Relaxed crystal structures

CrF3 (Im-3), relaxed in r2SCAN+U:
{"group": "Im-3", "cell": {"a": 7.354}, "sites": [["Cr", "8c", 0.25, 0.25, 0.25], ["F", "24g", 0, 0.2947, 0.197]]}

CrZrF6 (P-1), relaxed in r2SCAN+U:
{"group": "P-1", "cell": {"a": 5.747, "b": 5.89, "c": 5.657, "alpha": 58.69, "beta": 57.97, "gamma": 55.82}, "sites": [["Cr", "1a", 0, 0, 0], ["Zr", "1h", 0.5, 0.5, 0.5], ["F", "2i", 0.7457, 0.1688, 0.3304], ["F", "2i", 0.3347, 0.7576, 0.163], ["F", "2i", 0.1651, 0.37, 0.7331]]}

CrHfF6 (P-1), relaxed in r2SCAN+U:
{"group": "P-1", "cell": {"a": 5.73, "b": 5.875, "c": 5.632, "alpha": 58.46, "beta": 57.75, "gamma": 55.58}, "sites": [["Cr", "1a", 0, 0, 0], ["Hf", "1h", 0.5, 0.5, 0.5], ["F", "2i", 0.7455, 0.1668, 0.3351], ["F", "2i", 0.3399, 0.7557, 0.1602], ["F", "2i", 0.1627, 0.3734, 0.7328]]}

ScCr2ZrF12 (P1), relaxed in r2SCAN+U:
{"group": "P1", "cell": {"a": 5.53, "b": 5.586, "c": 11.112, "alpha": 58.53, "beta": 58, "gamma": 56.86}, "sites": [["Cr", "1a", 0, 0, 0], ["Cr", "1a", -0.0147, -0.0228, 0.5212], ["Zr", "1a", 0.4905, 0.4708, 0.266], ["Sc", "1a", 0.4851, 0.501, 0.7624], ["F", "1a", 0.7269, 0.1208, 0.1903], ["F", "1a", 0.2682, 0.863, 0.8247], ["F", "1a", 0.3325, 0.736, 0.0951], ["F", "1a", 0.648, 0.2358, 0.9311], ["F", "1a", 0.127, 0.3949, 0.8823], ["F", "1a", 0.8444, 0.5852, 0.1608], ["F", "1a", 0.7513, 0.148, 0.6751], ["F", "1a", 0.2217, 0.8218, 0.3521], ["F", "1a", 0.3346, 0.7507, 0.5795], ["F", "1a", 0.6415, 0.2149, 0.4465], ["F", "1a", 0.1361, 0.3098, 0.3938], ["F", "1a", 0.8509, 0.6525, 0.6306]]}

ScCrF6 (P21/c), relaxed in r2SCAN+U:
{"group": "P2_1/n", "cell": {"a": 5.296, "b": 5.466, "c": 7.614, "beta": 90.01}, "sites": [["Cr", "2a", 0, 0, 0], ["Sc", "2d", 0, 0, 0.5], ["F", "4e", 0.0889, 0.9848, 0.2427], ["F", "4e", 0.7121, 0.7995, 0.0445], ["F", "4e", 0.197, 0.7143, 0.956]]}

ScCrF6 (R32), relaxed in r2SCAN+U:
{"group": "R32", "cell": {"a": 5.155, "c": 27.424}, "sites": [["Cr", "6c", 0, 0, 0.3722], ["Sc", "6c", 0, 0, 0.1224], ["F", "9d", 0.3862, 0, 0], ["F", "9e", 0.3831, 0, 0.5], ["F", "18f", 0.6041, 0.9882, 0.2537]]}
